Relaxed crystal structures

K3Li3P2 (R-3m), relaxed in r2SCAN+rVV10:
{"group": "R-3m", "cell": {"a": 5.807, "c": 21.508}, "sites": [["K", "3a", 0, 0, 0], ["K", "6c", 0, 0, 0.3961], ["Li", "9d", 0.5, 0, 0.5], ["P", "6c", 0, 0, 0.2456]]}

Li4SrP2 (R-3m), relaxed in r2SCAN+rVV10:
{"group": "R-3m", "cell": {"a": 4.273, "c": 23.447}, "sites": [["Sr", "3a", 0, 0, 0], ["P", "6c", 0, 0, 0.2458], ["Li", "6c", 0, 0, 0.1377], ["Li", "6c", 0, 0, 0.4299]]}

Li2CuP (P63/mmc), relaxed in r2SCAN+rVV10:
{"group": "P6_3/mmc", "cell": {"a": 3.986, "c": 7.695}, "sites": [["Cu", "2b", 0, 0, 0.25], ["P", "2c", "1/3", "2/3", 0.25], ["Li", "4f", "1/3", "2/3", 0.5845]]}

Li5PS (P4/mmm), relaxed in r2SCAN+rVV10:
{"group": "P4/mmm", "cell": {"a": 4.055, "c": 5.97}, "sites": [["P", "1a", 0, 0, 0], ["S", "1d", 0.5, 0.5, 0.5], ["Li", "4i", 0, 0.5, 0.27], ["Li", "1c", 0.5, 0.5, 0]]}

Li5PO (C2/m), relaxed in r2SCAN+rVV10:
{"group": "C2/m", "cell": {"a": 12.957, "b": 5.139, "c": 4.859, "beta": 90.52}, "sites": [["Li", "4g", 0, 0.2197, 0], ["Li", "4h", 0, 0.2374, 0.5], ["Li", "4i", 0.1605, 0, 0.4078], ["Li", "8j", 0.1741, 0.2406, 0.818], ["P", "4i", 0.3492, 0, 0.7331], ["O", "4i", 0.0705, 0, 0.7394]]}

Li6PN (R-3m), relaxed in r2SCAN+rVV10:
{"group": "R-3m", "cell": {"a": 3.945, "c": 20.903}, "sites": [["N", "3a", 0, 0, 0], ["P", "3b", 0, 0, 0.5], ["Li", "6c", 0, 0, 0.0887], ["Li", "6c", 0, 0, 0.2061], ["Li", "6c", 0, 0, 0.3533]]}

Li5PO (Cmc21), relaxed in r2SCAN+rVV10:
{"group": "Cmc2_1", "cell": {"a": 5.144, "b": 13.055, "c": 4.791}, "sites": [["O", "4a", 0, 0.0693, 0.25], ["P", "4a", 0, 0.3516, 0.2755], ["Li", "8b", 0.2337, -0.0068, 0.0219], ["Li", "8b", 0.2392, 0.1771, 0.315], ["Li", "4a", 0, 0.1426, 0.8911]]}

Li5PO (Pnma), relaxed in r2SCAN+rVV10:
{"group": "Pnma", "cell": {"a": 8.975, "b": 5.116, "c": 6.992}, "sites": [["Li", "4c", 0.1313, 0.25, 0.1693], ["Li", "8d", 0.0966, 0.5054, 0.8085], ["Li", "8d", 0.1185, 0.5104, 0.4579], ["P", "4c", 0.3289, 0.25, 0.6274], ["O", "4c", 0.4788, 0.25, 0.1336]]}

Li5PO (P21/m), relaxed in r2SCAN+rVV10:
{"group": "P2_1/m", "cell": {"a": 4.878, "b": 5.094, "c": 6.967, "beta": 111.03}, "sites": [["O", "2e", 0.0516, 0.75, 0.1419], ["P", "2e", 0.6645, 0.25, 0.3004], ["Li", "2e", 0.8092, 0.75, 0.3133], ["Li", "4f", 0.2383, 0.51, 0.3516], ["Li", "4f", 0.2302, 0.5087, 0.0031]]}

Li5PO (C2/m), relaxed in r2SCAN+rVV10:
{"group": "I2/m", "cell": {"a": 25.963, "b": 5.116, "c": 4.869, "beta": 90.53}, "sites": [["Li", "4g", 0, 0.2202, 0], ["Li", "4h", 0, 0.2378, 0.5], ["O", "4i", 0.0353, 0, 0.7393], ["Li", "4i", 0.0799, 0, 0.4085], ["Li", "8j", 0.0871, 0.2409, 0.8183], ["P", "4i", 0.0751, 0.5, 0.2664], ["P", "4i", 0.1745, 0, 0.7349], ["Li", "8j", 0.1622, 0.2603, 0.1867], ["Li", "4i", 0.171, 0.5, 0.5968], ["O", "4i", 0.2146, 0.5, 0.2692], ["Li", "8j", 0.2494, 0.2589, 0.021]]}
